Relaxed structures from a DFT study of CH2NC(CH3)NC adsorbed on Ni(111)

They can include metastable forms and reference structures, such as a clean host or a free molecule. Learned potentials proposed many of the starting structures, and made any amorphous part.

A slab (C4H5N2Ni64, net moment 37.6 μB), relaxed in rev-vdW-DF2 with the first 32 atoms held:
75
Lattice="9.8909 0 0 -4.9455 8.5658 0 0 0 25" pbc="T T F"
Ni 0 0 6
Ni 2.473 0 6
Ni 4.946 0 6
Ni 7.418 0 6
Ni -1.236 2.141 6
Ni 1.236 2.141 6
Ni 3.709 2.141 6
Ni 6.182 2.141 6
Ni -2.473 4.283 6
Ni 0 4.283 6
Ni 2.473 4.283 6
Ni 4.946 4.283 6
Ni -3.709 6.424 6
Ni -1.236 6.424 6
Ni 1.236 6.424 6
Ni 3.709 6.424 6
Ni 0 1.428 8.019
Ni 2.473 1.428 8.019
Ni 4.946 1.428 8.019
Ni 7.418 1.428 8.019
Ni -1.236 3.569 8.019
Ni 1.236 3.569 8.019
Ni 3.709 3.569 8.019
Ni 6.182 3.569 8.019
Ni -2.473 5.71 8.019
Ni 0 5.71 8.019
Ni 2.473 5.71 8.019
Ni 4.946 5.71 8.019
Ni -3.709 7.852 8.019
Ni -1.236 7.852 8.019
Ni 1.236 7.852 8.019
Ni 3.709 7.852 8.019
Ni 1.228 0.703 10.048
Ni 3.71 0.707 10.027
Ni 6.188 0.709 10.026
Ni 8.669 0.71 10.034
Ni 4.946 2.848 10.024
Ni 0.007 2.859 10.039
Ni 2.47 2.856 10.041
Ni 7.423 2.851 10.028
Ni 1.246 4.999 10.049
Ni 3.694 4.974 10.028
Ni 6.182 4.994 10.026
Ni -2.456 7.134 10.023
Ni 2.477 7.137 10.014
Ni 4.961 7.144 10.013
Ni -1.215 4.987 10.052
Ni 0.029 7.129 10.056
Ni 4.939 0.024 12.019
Ni 1.237 2.09 12.018
Ni 3.713 2.136 12.026
Ni -1.24 2.17 12.024
Ni 6.174 2.155 12.027
Ni 4.948 4.272 12.014
Ni 7.413 4.283 12.026
Ni -3.667 6.409 12.018
Ni -1.239 6.443 12.016
Ni 3.781 6.419 11.974
Ni -2.476 8.557 12.031
Ni 7.418 0.062 12.064
Ni 2.448 4.248 12.129
Ni 0.003 4.273 12.102
Ni 1.266 6.474 12.114
Ni 4.932 8.56 12.199
C 3.596 7.782 13.293
C 1.253 4.498 13.817
N 1.716 5.834 13.838
H 0.13 4.413 13.96
H 1.746 3.785 14.494
N 3.346 7.375 14.497
C 2.547 6.333 14.773
H 3.319 4.832 16.091
C 2.636 5.7 16.125
H 1.657 5.347 16.474
H 3.052 6.422 16.837

A slab (C4H5N2Ni64, net moment 37.6 μB), relaxed in rev-vdW-DF2 with the first 32 atoms held:
75
Lattice="9.8909 0 0 -4.9455 8.5658 0 0 0 25" pbc="T T F"
Ni 0 0 6
Ni 2.473 0 6
Ni 4.946 0 6
Ni 7.418 0 6
Ni -1.236 2.141 6
Ni 1.236 2.141 6
Ni 3.709 2.141 6
Ni 6.182 2.141 6
Ni -2.473 4.283 6
Ni 0 4.283 6
Ni 2.473 4.283 6
Ni 4.946 4.283 6
Ni -3.709 6.424 6
Ni -1.236 6.424 6
Ni 1.236 6.424 6
Ni 3.709 6.424 6
Ni 0 1.428 8.019
Ni 2.473 1.428 8.019
Ni 4.946 1.428 8.019
Ni 7.418 1.428 8.019
Ni -1.236 3.569 8.019
Ni 1.236 3.569 8.019
Ni 3.709 3.569 8.019
Ni 6.182 3.569 8.019
Ni -2.473 5.71 8.019
Ni 0 5.71 8.019
Ni 2.473 5.71 8.019
Ni 4.946 5.71 8.019
Ni -3.709 7.852 8.019
Ni -1.236 7.852 8.019
Ni 1.236 7.852 8.019
Ni 3.709 7.852 8.019
Ni 1.244 0.711 10.021
Ni 3.696 0.705 10.043
Ni 6.179 0.712 10.025
Ni 8.652 0.726 10.023
Ni 2.477 2.849 10.023
Ni 4.959 2.846 10.027
Ni -0.004 2.857 10.044
Ni 1.238 4.992 10.03
Ni 3.716 4.989 10.027
Ni 6.197 4.985 10.024
Ni -2.466 7.139 10.043
Ni 2.475 7.138 10.028
Ni 4.954 7.128 10.006
Ni 7.446 2.848 10.063
Ni -1.234 5.016 10.06
Ni -0.013 7.129 10.05
Ni 4.973 0.016 12.007
Ni 6.209 2.142 12.036
Ni 3.731 2.161 12.01
Ni -2.456 4.266 12.035
Ni -0.002 4.326 12.037
Ni 2.484 4.289 12.025
Ni 4.954 4.273 12.026
Ni 1.242 6.422 12.028
Ni 3.704 6.409 12.015
Ni 6.159 6.388 11.993
Ni 4.898 8.533 11.992
Ni 2.45 8.554 12.02
Ni 2.464 0.006 12.103
Ni 1.256 2.189 12.058
Ni -1.185 2.119 12.231
Ni -1.256 6.455 12.228
C 0.178 1.3 13.313
N -2.6 8.187 13.911
C -1.679 7.101 14.066
N 0.504 0.938 14.507
H -0.703 7.422 14.469
H -2.088 6.238 14.616
C 1.477 0.054 14.822
C -3.405 8.114 16.231
H -3.861 7.111 16.289
H -2.367 8.027 16.577
H 0.978 0.218 16.89

A slab (C4H5N2Ni64, net moment 37.2 μB), relaxed in rev-vdW-DF2 with the first 32 atoms held:
75
Lattice="9.8909 0 0 -4.9455 8.5658 0 0 0 25" pbc="T T F"
Ni 0 0 6
Ni 2.473 0 6
Ni 4.946 0 6
Ni 7.418 0 6
Ni -1.236 2.141 6
Ni 1.236 2.141 6
Ni 3.709 2.141 6
Ni 6.182 2.141 6
Ni -2.473 4.283 6
Ni 0 4.283 6
Ni 2.473 4.283 6
Ni 4.946 4.283 6
Ni -3.709 6.424 6
Ni -1.236 6.424 6
Ni 1.236 6.424 6
Ni 3.709 6.424 6
Ni 0 1.428 8.019
Ni 2.473 1.428 8.019
Ni 4.946 1.428 8.019
Ni 7.418 1.428 8.019
Ni -1.236 3.569 8.019
Ni 1.236 3.569 8.019
Ni 3.709 3.569 8.019
Ni 6.182 3.569 8.019
Ni -2.473 5.71 8.019
Ni 0 5.71 8.019
Ni 2.473 5.71 8.019
Ni 4.946 5.71 8.019
Ni -3.709 7.852 8.019
Ni -1.236 7.852 8.019
Ni 1.236 7.852 8.019
Ni 3.709 7.852 8.019
Ni 1.25 0.726 10.023
Ni 3.722 0.712 10.024
Ni 6.205 0.706 10.043
Ni 8.657 0.711 10.019
Ni 4.943 2.846 10.027
Ni 7.423 2.85 10.023
Ni 0.014 2.858 10.043
Ni -1.227 4.993 10.03
Ni 3.704 4.986 10.024
Ni 6.184 4.989 10.026
Ni -2.464 7.137 10.027
Ni 2.477 7.14 10.043
Ni 4.948 7.128 10.007
Ni 2.455 2.847 10.061
Ni 1.245 5.016 10.06
Ni 0.023 7.13 10.051
Ni 4.93 0.019 12.007
Ni 3.692 2.141 12.036
Ni 6.171 2.165 12.011
Ni -2.472 4.29 12.024
Ni 0.013 4.328 12.036
Ni 2.467 4.265 12.036
Ni 4.948 4.274 12.026
Ni -3.69 6.411 12.016
Ni -1.229 6.424 12.028
Ni 3.747 6.388 11.993
Ni -4.887 8.535 11.992
Ni -2.438 8.553 12.021
Ni 7.44 0.009 12.101
Ni -1.242 2.191 12.054
Ni 1.198 2.122 12.236
Ni 1.27 6.457 12.227
C -0.166 1.301 13.312
N 2.612 8.194 13.91
C 1.688 7.11 14.063
N -0.491 0.943 14.507
H 0.711 7.434 14.461
H 2.094 6.247 14.615
C 8.422 0.064 14.822
C 3.403 8.134 16.234
H 3.848 7.127 16.3
H 2.362 8.06 16.577
H 8.915 0.237 16.89

A slab (C4H5N2Ni64, net moment 37.6 μB), relaxed in rev-vdW-DF2 with the first 32 atoms held:
75
Lattice="9.8909 0 0 -4.9455 8.5658 0 0 0 25" pbc="T T F"
Ni 0 0 6
Ni 2.473 0 6
Ni 4.946 0 6
Ni 7.418 0 6
Ni -1.236 2.141 6
Ni 1.236 2.141 6
Ni 3.709 2.141 6
Ni 6.182 2.141 6
Ni -2.473 4.283 6
Ni 0 4.283 6
Ni 2.473 4.283 6
Ni 4.946 4.283 6
Ni -3.709 6.424 6
Ni -1.236 6.424 6
Ni 1.236 6.424 6
Ni 3.709 6.424 6
Ni 0 1.428 8.019
Ni 2.473 1.428 8.019
Ni 4.946 1.428 8.019
Ni 7.418 1.428 8.019
Ni -1.236 3.569 8.019
Ni 1.236 3.569 8.019
Ni 3.709 3.569 8.019
Ni 6.182 3.569 8.019
Ni -2.473 5.71 8.019
Ni 0 5.71 8.019
Ni 2.473 5.71 8.019
Ni 4.946 5.71 8.019
Ni -3.709 7.852 8.019
Ni -1.236 7.852 8.019
Ni 1.236 7.852 8.019
Ni 3.709 7.852 8.019
Ni 1.24 0.702 10.034
Ni 3.704 0.702 10.049
Ni 6.189 0.711 10.025
Ni -0.007 2.86 10.001
Ni 2.484 2.851 10.004
Ni 4.956 2.854 10.017
Ni 7.422 2.853 10.025
Ni -1.235 5 10.023
Ni 3.707 4.979 10.044
Ni 6.185 5.013 10.049
Ni 0.007 7.132 10.027
Ni 2.476 7.13 10.025
Ni 4.952 7.13 10.046
Ni 8.68 0.7 10.052
Ni 1.254 4.98 10.053
Ni -2.472 7.147 10.055
Ni 6.205 2.129 12.025
Ni 8.652 2.128 12.016
Ni 1.197 2.168 11.973
Ni -2.463 4.271 12.024
Ni -0.028 4.291 12.018
Ni 4.976 4.272 12.02
Ni -1.213 6.414 12.014
Ni 1.24 6.405 12.034
Ni 3.667 6.382 12.019
Ni 0.029 8.552 12.019
Ni 2.47 8.551 12.026
Ni 2.494 0.039 12.121
Ni 3.766 2.143 12.05
Ni 6.165 6.403 12.108
Ni 4.924 8.5 12.134
Ni 2.481 4.248 12.19
C 2.484 2.701 13.285
C -4.117 7.608 13.826
N 1.775 0.092 13.867
H -3.651 6.584 13.973
N 2.264 2.291 14.493
H 4.904 7.694 14.495
C 1.77 1.074 14.782
C 1.155 0.861 16.13
H 0.07 1.059 16.084
H -3.647 8.397 16.484
H 1.591 1.569 16.843

A slab (C4H5N2Ni64, net moment 37.2 μB), relaxed in rev-vdW-DF2 with the first 32 atoms held:
75
Lattice="9.8909 0 0 -4.9455 8.5658 0 0 0 25" pbc="T T F"
Ni 0 0 6
Ni 2.473 0 6
Ni 4.946 0 6
Ni 7.418 0 6
Ni -1.236 2.141 6
Ni 1.236 2.141 6
Ni 3.709 2.141 6
Ni 6.182 2.141 6
Ni -2.473 4.283 6
Ni 0 4.283 6
Ni 2.473 4.283 6
Ni 4.946 4.283 6
Ni -3.709 6.424 6
Ni -1.236 6.424 6
Ni 1.236 6.424 6
Ni 3.709 6.424 6
Ni 0 1.428 8.019
Ni 2.473 1.428 8.019
Ni 4.946 1.428 8.019
Ni 7.418 1.428 8.019
Ni -1.236 3.569 8.019
Ni 1.236 3.569 8.019
Ni 3.709 3.569 8.019
Ni 6.182 3.569 8.019
Ni -2.473 5.71 8.019
Ni 0 5.71 8.019
Ni 2.473 5.71 8.019
Ni 4.946 5.71 8.019
Ni -3.709 7.852 8.019
Ni -1.236 7.852 8.019
Ni 1.236 7.852 8.019
Ni 3.709 7.852 8.019
Ni 1.24 0.716 10.043
Ni 3.712 0.704 10.007
Ni 6.191 0.713 10.027
Ni 0.023 2.848 10.043
Ni 2.475 2.852 10.019
Ni 4.959 2.867 10.023
Ni 7.431 2.853 10.024
Ni -1.239 4.987 10.027
Ni 1.242 4.991 10.023
Ni 3.724 4.999 10.044
Ni -2.478 7.128 10.024
Ni 0.002 7.13 10.026
Ni 2.482 7.134 10.03
Ni 8.678 0.706 10.051
Ni 6.165 4.989 10.061
Ni 4.954 7.157 10.06
Ni 7.426 -0.001 12.028
Ni 3.768 2.111 11.992
Ni 6.217 2.129 12.021
Ni 8.639 2.16 12.008
Ni -0.01 4.306 12.011
Ni 7.402 4.282 12.036
Ni -1.234 6.415 12.026
Ni 1.237 6.432 12.024
Ni 6.177 6.407 12.036
Ni 3.723 6.47 12.036
Ni -2.435 8.53 11.993
Ni 0.019 8.552 12.016
Ni 1.258 2.151 12.101
Ni 2.468 4.332 12.055
Ni 0.033 0.033 12.228
Ni 4.908 4.264 12.236
C 3.545 3.443 13.313
N 1.377 1.769 13.909
C 0.453 0.685 14.063
H -0.523 1.008 14.464
N 3.22 3.084 14.507
H -4.088 8.386 14.615
C 2.243 2.203 14.821
C 2.167 1.705 16.232
H 2.593 0.689 16.293
H 1.126 1.647 16.576
H 2.745 2.363 16.888
